Relaxed point defects in HfC2N4 (Pbcn)

Each is one defect in a periodic cell, named by the atoms that it adds and removes. Nearby atoms may have rearranged, and its site needn't be the most stable one. Unless it was free, the lattice is the bulk crystal's, which may come from another functional.

P in place of one C atom (C15Hf8N32P, charge +1), loosely relaxed in r2SCAN:
56
Lattice="0 -8.2534 -5.9465 0 8.2534 -5.9465 9.2236 0 -5.9465" pbc="T T T"
Hf 9.073 0.792 -16.327
C 6.913 -1.136 -15.482
N 7.995 -0.597 -15.19
Hf 9.215 -0.985 -13.326
N 6.056 1.768 -12.88
N 7.808 -2.421 -12.85
C 7.06 1.187 -12.572
C 6.763 -2.91 -12.547
N 5.68 -3.43 -12.231
N 8.098 0.59 -12.245
N 1.076 -0.578 -11.543
N 3.473 3.387 -11.523
C 2.126 -1.178 -11.227
N 3.139 -1.74 -10.937
C 2.672 2.756 -10.91
Hf 4.578 -3.156 -10.406
Hf 9.215 0.953 -10.407
Hf 4.621 5.109 -10.411
N 1.835 2.088 -10.249
N 7.869 -5.815 -9.947
N 7.797 2.387 -9.905
N 6.003 -1.743 -9.838
N 5.873 6.598 -9.797
C 6.834 -5.285 -9.65
C 7.021 -1.172 -9.574
C 6.797 2.981 -9.623
N 5.759 -4.742 -9.328
N 8.083 -0.587 -9.278
N 5.755 3.594 -9.313
P 2.202 1.394 -8.751
N 3.5 -3.528 -8.552
N 0.995 0.477 -8.562
N 3.464 4.736 -8.606
C 2.417 5.332 -8.28
C 2.437 -2.952 -8.244
N 3.181 -6.468 -7.989
N 1.418 -2.394 -7.958
N 3.451 1.707 -8.001
N 1.405 5.898 -7.986
Hf 4.664 -5.088 -7.534
Hf 9.198 -0.936 -7.462
Hf 4.638 3.267 -7.443
N 7.74 -2.343 -6.882
N 6.156 1.94 -6.909
C 6.731 -2.927 -6.62
C 7.109 1.282 -6.645
N 5.672 -3.529 -6.32
N 8.117 0.61 -6.33
N 3.488 3.547 -5.608
N 1.053 -0.662 -5.545
C 2.104 -1.275 -5.292
C 2.451 2.918 -5.312
N 3.112 -1.882 -5.079
N 1.454 2.312 -5.046
N 1.105 0.627 -2.613
C 2.165 1.214 -2.318

P in place of one C atom (C15Hf8N32P, charge -1), loosely relaxed in r2SCAN:
56
Lattice="0 -8.2534 -5.9465 0 8.2534 -5.9465 9.2236 0 -5.9465" pbc="T T T"
N 8.009 -0.58 -15.242
Hf 9.21 -0.904 -13.445
N 7.772 -2.337 -12.918
N 6.004 1.772 -12.831
C 6.761 -2.879 -12.577
C 7.03 1.21 -12.572
N 8.09 0.629 -12.278
N 5.712 -3.441 -12.216
N 1.099 -0.638 -11.54
N 3.501 3.51 -11.547
C 2.148 -1.251 -11.26
C 2.441 2.917 -11.253
N 3.159 -1.838 -11.013
N 1.428 2.341 -10.997
Hf 4.621 -3.204 -10.405
Hf 9.199 0.951 -10.436
Hf 4.574 5.074 -10.418
Hf 0.045 0.902 -10.33
N 7.787 2.391 -9.908
N 5.926 6.567 -9.914
N 7.838 -5.883 -9.804
N 6.006 -1.734 -9.834
C 6.818 -5.314 -9.554
C 7.021 -1.158 -9.573
C 6.781 2.978 -9.62
C 6.947 7.114 -9.612
N 5.75 -4.724 -9.269
N 8.079 -0.565 -9.28
N 5.742 3.585 -9.306
N 3.483 -3.514 -8.558
N 1.153 0.442 -8.636
N 3.499 4.821 -8.556
P 2.779 0.422 -8.41
C 2.432 5.392 -8.261
C 2.411 -2.954 -8.243
N 3.171 -6.458 -8.015
N 1.38 -2.425 -7.95
N 3.334 1.815 -8.024
N 1.404 5.949 -7.997
Hf 4.598 3.214 -7.453
Hf 4.607 -5.039 -7.447
Hf 9.194 -0.877 -7.428
N 7.77 -2.317 -6.905
N 6.15 1.922 -6.86
C 6.76 -2.894 -6.627
C 7.124 1.292 -6.588
N 5.71 -3.493 -6.32
N 8.146 0.638 -6.285
N 1.044 -0.63 -5.589
N 3.518 3.487 -5.56
C 2.095 -1.229 -5.297
C 2.456 2.898 -5.292
N 3.108 -1.811 -5.039
N 1.43 2.334 -5.033
N 1.09 0.647 -2.632
C 2.15 1.23 -2.335

P in place of one C atom (C15Hf8N32P, atomic moments summing to 0.6 μB), loosely relaxed in r2SCAN:
56
Lattice="0 -8.2534 -5.9465 0 8.2534 -5.9465 9.2236 0 -5.9465" pbc="T T T"
Hf 9.135 0.84 -16.295
C 6.908 -1.116 -15.508
N 7.966 -0.543 -15.199
N 7.777 -2.367 -12.901
N 6.042 1.785 -12.853
C 6.749 -2.877 -12.571
C 7.056 1.209 -12.572
N 8.103 0.616 -12.264
N 5.682 -3.413 -12.22
N 1.044 -0.644 -11.536
N 3.488 3.441 -11.528
C 2.098 -1.242 -11.239
N 3.115 -1.81 -10.974
C 2.648 2.73 -11.023
Hf 4.592 -3.17 -10.409
Hf 9.203 0.959 -10.417
N 1.862 1.983 -10.442
Hf 4.586 5.094 -10.407
N 7.898 -5.78 -9.89
N 7.78 2.389 -9.901
N 5.979 -1.716 -9.825
N 5.896 6.571 -9.843
C 6.856 -5.258 -9.608
C 7.001 -1.148 -9.569
C 6.776 2.98 -9.618
N 5.771 -4.722 -9.299
N 8.066 -0.566 -9.279
N 5.735 3.588 -9.309
P 2.507 0.978 -8.961
N 3.493 -3.526 -8.554
N 1.064 0.389 -8.631
N 3.475 4.793 -8.572
C 2.41 5.365 -8.268
C 2.417 -2.977 -8.228
N 3.18 -6.475 -7.994
N 3.329 1.82 -7.99
N 1.385 5.919 -7.994
N 1.389 -2.454 -7.917
Hf 4.64 -5.065 -7.503
Hf 9.182 -0.906 -7.451
Hf 0.004 -0.945 -7.436
Hf 4.602 3.244 -7.436
N 7.727 -2.302 -6.884
N 6.14 1.938 -6.883
C 6.72 -2.891 -6.621
C 7.117 1.313 -6.62
N 5.669 -3.499 -6.322
N 8.145 0.664 -6.317
N 1.042 -0.645 -5.561
N 3.504 3.52 -5.564
C 2.095 -1.248 -5.293
C 2.454 2.911 -5.282
N 3.108 -1.84 -5.059
N 1.443 2.33 -5.012
N 1.097 0.633 -2.616
C 2.159 1.214 -2.322

P in place of one C atom (C15Hf8N32P, charge +1), loosely relaxed in HSE06:
56
Lattice="0 -8.2534 -5.9465 0 8.2534 -5.9465 9.2236 0 -5.9465" pbc="T T T"
Hf 9.07 0.782 -16.332
C 6.919 -1.137 -15.483
N 7.998 -0.599 -15.187
Hf 9.222 -0.98 -13.323
N 7.807 -2.419 -12.851
N 6.068 1.768 -12.89
C 7.064 1.19 -12.576
C 6.77 -2.912 -12.544
N 5.691 -3.436 -12.225
N 8.101 0.592 -12.246
N 1.071 -0.588 -11.544
N 3.456 3.382 -11.513
C 2.122 -1.185 -11.226
N 3.129 -1.741 -10.929
C 2.664 2.75 -10.901
Hf 4.578 -3.16 -10.412
Hf 9.218 0.949 -10.404
Hf 4.626 5.115 -10.404
N 1.83 2.076 -10.242
N 7.856 -5.818 -9.952
N 6.016 -1.737 -9.854
N 7.785 2.391 -9.915
N 5.885 6.601 -9.807
C 6.831 -5.286 -9.651
C 7.025 -1.168 -9.581
C 6.793 2.983 -9.627
N 5.759 -4.736 -9.326
N 8.086 -0.583 -9.278
N 5.752 3.596 -9.315
P 2.201 1.389 -8.757
N 3.504 -3.535 -8.558
N 0.996 0.47 -8.574
N 3.472 4.742 -8.606
C 2.424 5.336 -8.277
C 2.443 -2.956 -8.242
N 3.169 -6.47 -7.97
N 3.435 1.722 -7.997
N 1.419 5.897 -7.976
N 1.434 -2.399 -7.948
Hf 4.669 -5.079 -7.539
Hf 9.196 -0.93 -7.465
Hf 4.64 3.274 -7.443
N 7.728 -2.347 -6.897
N 6.154 1.928 -6.924
C 6.727 -2.928 -6.626
C 7.099 1.273 -6.65
N 5.669 -3.53 -6.317
N 8.105 0.601 -6.326
N 3.487 3.551 -5.61
N 1.059 -0.652 -5.548
C 2.107 -1.266 -5.288
C 2.452 2.923 -5.308
N 3.107 -1.872 -5.066
N 1.462 2.32 -5.032
N 1.104 0.625 -2.608
C 2.161 1.213 -2.308

P in place of one C atom (C15Hf8N32P, atomic moments summing to 0.6 μB), loosely relaxed in HSE06:
56
Lattice="0 -8.2534 -5.9465 0 8.2534 -5.9465 9.2236 0 -5.9465" pbc="T T T"
Hf 9.129 0.821 -16.289
C 6.911 -1.123 -15.514
N 7.967 -0.554 -15.2
N 7.772 -2.367 -12.903
N 6.05 1.779 -12.865
C 6.752 -2.879 -12.569
C 7.057 1.207 -12.575
N 8.103 0.617 -12.259
N 5.689 -3.42 -12.218
N 1.039 -0.647 -11.538
N 3.49 3.432 -11.515
C 2.091 -1.247 -11.237
N 3.101 -1.811 -10.963
C 2.665 2.72 -10.998
Hf 4.595 -3.179 -10.411
Hf 9.205 0.956 -10.416
N 1.881 1.975 -10.411
Hf 4.594 5.091 -10.399
N 7.88 -5.789 -9.906
N 7.772 2.392 -9.91
N 5.902 6.574 -9.858
N 5.988 -1.711 -9.84
C 6.848 -5.265 -9.614
C 7.002 -1.145 -9.578
C 6.777 2.982 -9.62
N 5.769 -4.723 -9.296
N 8.066 -0.564 -9.284
N 5.738 3.591 -9.307
P 2.492 1.007 -8.955
N 3.495 -3.53 -8.551
N 1.058 0.403 -8.631
N 3.479 4.804 -8.575
C 2.414 5.371 -8.269
C 2.423 -2.974 -8.226
N 3.168 -6.473 -7.975
N 3.312 1.85 -7.982
N 1.393 5.92 -7.99
N 1.405 -2.445 -7.916
Hf 4.645 -5.061 -7.507
Hf 9.181 -0.902 -7.458
Hf 0.005 -0.928 -7.441
Hf 4.592 3.246 -7.439
N 7.714 -2.312 -6.904
N 6.143 1.922 -6.897
C 6.716 -2.898 -6.63
C 7.111 1.298 -6.628
N 5.667 -3.506 -6.321
N 8.138 0.649 -6.318
N 1.052 -0.636 -5.566
N 3.504 3.525 -5.563
C 2.103 -1.241 -5.293
C 2.456 2.917 -5.276
N 3.106 -1.835 -5.052
N 1.452 2.338 -4.999
N 1.098 0.634 -2.616
C 2.156 1.216 -2.313

P in place of one C atom (C15Hf8N32P, charge -1), loosely relaxed in HSE06:
56
Lattice="0 -8.2534 -5.9465 0 8.2534 -5.9465 9.2236 0 -5.9465" pbc="T T T"
N 8.01 -0.583 -15.244
Hf 9.209 -0.898 -13.449
N 7.761 -2.344 -12.927
N 6.018 1.77 -12.843
C 6.758 -2.882 -12.579
C 7.035 1.209 -12.577
N 8.094 0.627 -12.279
N 5.712 -3.445 -12.215
N 1.102 -0.628 -11.544
N 3.502 3.514 -11.549
C 2.148 -1.243 -11.257
C 2.444 2.922 -11.244
N 3.151 -1.827 -10.998
N 1.439 2.35 -10.976
Hf 4.618 -3.212 -10.406
Hf 9.201 0.94 -10.435
Hf 4.576 5.065 -10.417
Hf 0.05 0.894 -10.324
N 7.778 2.388 -9.918
N 5.94 6.563 -9.93
N 7.827 -5.881 -9.811
N 6.016 -1.737 -9.843
C 6.815 -5.313 -9.557
C 7.023 -1.162 -9.577
C 6.781 2.975 -9.624
C 6.952 7.11 -9.621
N 5.748 -4.723 -9.268
N 8.079 -0.567 -9.281
N 5.745 3.583 -9.307
N 3.476 -3.524 -8.562
N 1.152 0.434 -8.637
N 3.505 4.835 -8.559
P 2.768 0.442 -8.37
C 2.436 5.398 -8.258
C 2.404 -2.966 -8.243
N 3.164 -6.466 -7.997
N 3.319 1.843 -8.018
N 1.414 5.948 -7.984
N 1.38 -2.439 -7.945
Hf 4.589 3.222 -7.46
Hf 4.604 -5.035 -7.447
Hf 9.197 -0.869 -7.431
N 7.761 -2.323 -6.918
N 6.152 1.913 -6.871
C 6.758 -2.898 -6.635
C 7.12 1.286 -6.592
N 5.709 -3.497 -6.324
N 8.142 0.633 -6.283
N 1.051 -0.626 -5.598
N 3.513 3.495 -5.564
C 2.1 -1.225 -5.297
C 2.455 2.903 -5.286
N 3.105 -1.802 -5.029
N 1.44 2.337 -5.018
N 1.093 0.644 -2.636
C 2.152 1.226 -2.329

One interstitial H atom (C16HHf8N32, charge +1), loosely relaxed in r2SCAN:
57
Lattice="0 -8.2534 -5.9465 0 8.2534 -5.9465 9.2236 0 -5.9465" pbc="T T T"
Hf 9.176 0.828 -16.333
C 7.037 -1.212 -15.487
N 8.1 -0.62 -15.216
N 7.83 -2.381 -12.832
N 6.074 1.774 -12.845
C 6.805 -2.944 -12.567
C 7.087 1.196 -12.564
N 5.745 -3.528 -12.27
N 8.138 0.603 -12.26
N 1.184 -0.514 -11.552
N 3.424 3.426 -11.507
C 2.218 -1.153 -11.246
N 3.204 -1.771 -10.979
Hf 4.619 -3.204 -10.426
Hf 4.656 5.051 -10.363
N 7.818 -5.895 -9.912
N 6.08 -1.827 -9.87
N 7.786 2.311 -9.87
N 6.018 6.466 -9.776
C 6.791 -5.355 -9.622
C 7.089 -1.251 -9.588
C 6.768 2.875 -9.604
N 5.725 -4.788 -9.307
N 8.144 -0.66 -9.277
N 5.705 3.461 -9.307
N 3.531 -3.519 -8.562
N 1.122 0.595 -8.595
N 3.506 4.719 -8.55
C 2.476 -2.93 -8.254
C 2.175 1.187 -8.274
C 2.453 5.304 -8.226
N 3.183 -6.478 -7.955
N 1.462 -2.363 -7.964
N 3.181 1.764 -7.989
N 1.437 5.866 -7.937
Hf 4.664 -5.086 -7.49
Hf 0.03 -0.956 -7.404
Hf 4.621 3.173 -7.427
N 7.767 -2.354 -6.854
N 6.051 1.753 -6.89
C 6.756 -2.936 -6.59
C 7.054 1.168 -6.61
N 5.696 -3.537 -6.289
N 8.106 0.572 -6.295
N 1.131 -0.646 -5.575
N 3.513 3.499 -5.584
C 2.305 -5.164 -5.309
C 2.172 -1.265 -5.279
C 2.463 2.901 -5.267
N 1.148 -5.556 -5.028
H 0.449 -4.821 -5.046
N 3.167 -1.877 -5.018
N 1.457 2.32 -4.982
Hf 0.019 0.914 -4.446
N 1.121 0.6 -2.595
C 2.173 1.195 -2.289
Hf 0.006 -0.955 -1.49

One interstitial H atom (C16HHf8N32, charge -1), loosely relaxed in r2SCAN:
57
Lattice="0 -8.2534 -5.9465 0 8.2534 -5.9465 9.2236 0 -5.9465" pbc="T T T"
C 7.029 -1.232 -15.527
N 8.094 -0.657 -15.229
Hf 9.094 -1.055 -13.326
N 6.018 1.812 -12.857
N 7.805 -2.431 -12.778
C 7.021 1.226 -12.565
C 7.121 -3.472 -12.462
H 7.672 -4.409 -12.349
N 5.78 -3.589 -12.235
N 8.066 0.625 -12.246
N 3.489 3.516 -11.555
N 1.129 -0.616 -11.515
C 2.206 -1.201 -11.25
C 2.444 2.914 -11.233
N 3.233 -1.765 -11.027
N 1.442 2.332 -10.938
Hf 4.687 -3.209 -10.515
Hf 9.188 0.927 -10.425
Hf 4.58 5.053 -10.406
Hf 0.037 0.888 -10.338
N 7.757 2.346 -9.866
N 6.005 6.471 -9.865
N 7.821 -5.925 -9.821
N 6.048 -1.763 -9.835
C 6.804 -5.343 -9.58
C 7.054 -1.186 -9.557
C 6.737 2.912 -9.596
N 5.748 -4.74 -9.301
N 5.678 3.496 -9.295
N 8.106 -0.59 -9.243
N 3.531 -3.476 -8.601
N 3.471 4.741 -8.556
N 1.107 0.612 -8.514
C 2.466 -2.889 -8.298
C 2.158 1.197 -8.185
C 2.424 5.343 -8.25
N 3.165 -6.43 -8.013
N 1.447 -2.329 -8.02
N 1.413 5.925 -7.979
N 3.172 1.77 -7.889
Hf 4.598 -4.999 -7.476
Hf 4.623 3.23 -7.389
N 7.786 -2.316 -6.856
N 6.055 1.771 -6.889
C 6.767 -2.89 -6.599
C 7.07 1.212 -6.591
N 5.709 -3.483 -6.31
N 8.128 0.631 -6.269
N 1.052 -0.652 -5.552
N 3.441 3.537 -5.583
C 2.113 -1.233 -5.263
C 2.391 2.943 -5.289
N 3.138 -1.796 -4.998
N 1.382 2.356 -5.016
N 1.094 0.646 -2.609
C 2.15 1.245 -2.322
Hf 0.001 -0.894 -1.459

One interstitial H atom (C16HHf8N32, charge +1), loosely relaxed in HSE06:
57
Lattice="0 -8.2534 -5.9465 0 8.2534 -5.9465 9.2236 0 -5.9465" pbc="T T T"
Hf 9.186 0.821 -16.334
C 7.038 -1.206 -15.487
N 8.099 -0.616 -15.21
N 6.085 1.769 -12.856
N 7.821 -2.387 -12.837
C 6.804 -2.947 -12.564
C 7.089 1.193 -12.565
N 5.746 -3.532 -12.262
N 8.138 0.599 -12.253
N 1.176 -0.524 -11.55
N 3.424 3.435 -11.504
C 2.211 -1.158 -11.239
N 3.193 -1.766 -10.962
Hf 4.62 -3.205 -10.428
Hf 4.653 5.054 -10.356
N 7.809 -5.897 -9.923
N 6.09 -1.812 -9.883
N 7.777 2.313 -9.878
N 6.024 6.482 -9.79
C 6.793 -5.354 -9.626
C 7.091 -1.239 -9.593
C 6.768 2.878 -9.601
N 5.731 -4.78 -9.306
N 8.145 -0.647 -9.278
N 5.708 3.468 -9.297
N 3.533 -3.526 -8.562
N 1.124 0.588 -8.594
N 3.504 4.72 -8.549
C 2.175 1.184 -8.269
C 2.481 -2.935 -8.248
C 2.452 5.308 -8.223
N 1.474 -2.371 -7.951
N 3.173 1.762 -7.983
N 3.17 -6.481 -7.941
N 1.443 5.869 -7.93
Hf 4.668 -5.086 -7.495
Hf 0.027 -0.951 -7.41
Hf 9.222 -0.955 -7.428
Hf 4.621 3.183 -7.427
N 7.753 -2.366 -6.868
N 6.059 1.746 -6.9
C 6.751 -2.947 -6.595
C 7.054 1.162 -6.614
N 5.694 -3.55 -6.284
N 8.104 0.564 -6.293
N 1.13 -0.641 -5.577
N 3.514 3.502 -5.592
C 2.314 -5.174 -5.306
C 2.169 -1.261 -5.277
C 2.466 2.903 -5.271
H 0.458 -4.81 -5.082
N 1.153 -5.555 -5.03
N 3.157 -1.871 -5.009
N 1.468 2.325 -4.978
Hf 0.022 0.912 -4.451
N 1.12 0.595 -2.592
C 2.169 1.193 -2.282

One interstitial H atom (C16HHf8N32, atomic moments summing to 0.6 μB), loosely relaxed in HSE06:
57
Lattice="0 -8.2534 -5.9465 0 8.2534 -5.9465 9.2236 0 -5.9465" pbc="T T T"
Hf 9.204 0.904 -16.342
N 8.083 -0.616 -15.24
Hf 9.211 -0.932 -13.387
N 6.063 1.773 -12.856
N 7.78 -2.369 -12.844
C 6.77 -2.933 -12.562
C 7.063 1.198 -12.575
N 8.116 0.6 -12.264
N 5.715 -3.52 -12.249
N 1.151 -0.539 -11.549
N 3.519 3.415 -11.501
C 2.188 -1.16 -11.228
C 2.592 2.612 -11.136
N 3.171 -1.763 -10.94
Hf 4.604 -3.216 -10.4
Hf 9.219 0.904 -10.414
Hf 4.591 4.972 -10.428
N 7.794 -5.879 -9.889
N 6.054 -1.794 -9.867
N 7.774 2.317 -9.863
N 6.04 6.432 -9.878
C 6.779 -5.324 -9.593
C 7.062 -1.227 -9.586
C 6.77 2.888 -9.577
C 7.033 7.022 -9.603
N 5.724 -4.747 -9.274
N 8.119 -0.639 -9.28
N 5.72 3.482 -9.261
N 3.488 -3.518 -8.56
N 1.116 0.596 -8.578
N 3.486 4.715 -8.553
C 2.43 -2.933 -8.253
C 2.162 1.187 -8.239
C 2.441 5.315 -8.232
N 3.173 -6.489 -8.008
N 1.418 -2.37 -7.974
N 3.159 1.756 -7.93
N 1.441 5.893 -7.94
Hf 4.591 -5.056 -7.409
Hf 4.604 3.193 -7.42
N 7.782 -2.337 -6.888
N 6.047 1.761 -6.882
C 6.771 -2.908 -6.62
C 7.056 1.193 -6.61
N 5.717 -3.502 -6.323
N 8.117 0.608 -6.307
N 1.101 -0.633 -5.598
N 3.49 3.511 -5.574
C 2.148 -1.24 -5.282
C 2.436 2.916 -5.268
H 0.847 -4.762 -5.127
N 1.313 -5.666 -4.985
N 3.14 -1.83 -4.994
N 1.431 2.341 -4.994
N 1.11 0.597 -2.629
C 2.167 1.19 -2.331
Hf 0.004 -0.923 -1.491

One interstitial H atom (C16HHf8N32, charge -1), loosely relaxed in HSE06:
57
Lattice="0 -8.2534 -5.9465 0 8.2534 -5.9465 9.2236 0 -5.9465" pbc="T T T"
C 7.031 -1.228 -15.535
N 8.092 -0.653 -15.228
Hf 9.089 -1.048 -13.324
N 6.03 1.81 -12.864
N 7.785 -2.406 -12.789
C 7.028 1.229 -12.565
C 7.115 -3.452 -12.472
H 7.677 -4.39 -12.36
N 5.778 -3.588 -12.234
N 8.074 0.634 -12.242
N 3.489 3.519 -11.556
N 1.127 -0.614 -11.518
C 2.203 -1.198 -11.246
C 2.445 2.916 -11.232
N 3.222 -1.759 -11.012
N 1.449 2.336 -10.935
Hf 4.687 -3.221 -10.513
Hf 9.195 0.917 -10.416
Hf 4.578 5.046 -10.404
Hf 0.035 0.883 -10.339
N 7.752 2.352 -9.873
N 6.015 6.476 -9.883
N 7.81 -5.925 -9.833
N 6.055 -1.759 -9.845
C 6.802 -5.344 -9.58
C 7.054 -1.185 -9.56
C 6.739 2.915 -9.598
N 5.749 -4.738 -9.295
N 5.682 3.499 -9.293
N 8.105 -0.588 -9.242
N 3.522 -3.483 -8.602
N 3.473 4.738 -8.56
N 1.109 0.609 -8.522
C 2.46 -2.893 -8.293
C 2.158 1.193 -8.186
C 2.427 5.338 -8.247
N 3.162 -6.442 -7.996
N 1.45 -2.333 -8.009
N 1.424 5.917 -7.966
N 3.163 1.762 -7.88
Hf 4.594 -4.992 -7.477
Hf 4.623 3.241 -7.386
N 7.777 -2.327 -6.873
N 6.064 1.76 -6.9
C 6.766 -2.896 -6.605
C 7.069 1.199 -6.596
N 5.709 -3.488 -6.308
N 8.125 0.617 -6.27
N 1.056 -0.649 -5.554
N 3.44 3.538 -5.585
C 2.113 -1.23 -5.26
C 2.393 2.943 -5.281
N 3.131 -1.792 -4.989
N 1.392 2.361 -4.996
N 1.1 0.638 -2.606
C 2.154 1.236 -2.314
Hf 0.004 -0.893 -1.468
